Relaxed surfaces of Hf2CN4 (P-3m1)

Miller indices refer to the conventional cell with roughly a = 3.5 Å, c = 8.0 Å. A slab's termination, or an adsorbate's site, needn't be the most stable one. Unless it was free, the lattice is the bulk crystal's, which may come from another functional.

A (01-11) slab (4 C, 8 Hf and 16 N atoms), relaxed in r2SCAN:
28
Lattice="3.5147 0 0 -1.7573 8.5971 0 0 0 25.0906" pbc="T T F"
N 1.757 4.43 7.502
N 0 1.036 8.021
C 1.757 8.412 8.223
Hf 0 5.291 8.254
Hf 1.757 2.634 8.467
N 1.757 7.209 8.47
N 0 3.43 9.24
N 0 5.831 10.287
N 1.757 2.19 10.955
Hf 1.757 6.675 11.04
C 1.757 0.985 11.157
Hf 0 3.906 11.261
N 0 8.376 11.367
N 1.757 4.747 11.984
N 1.757 7.083 13.106
N 0 3.454 13.724
Hf 0 7.924 13.83
C 0 2.248 13.933
N 0 1.043 14.135
Hf 1.757 5.155 14.051
N 0 5.999 14.803
N 0 8.4 15.85
Hf 0 0.599 16.624
N 1.757 4.621 16.62
Hf 0 6.539 16.837
C 1.757 3.418 16.868
N 1.757 2.197 17.07
N 1.757 7.401 17.588
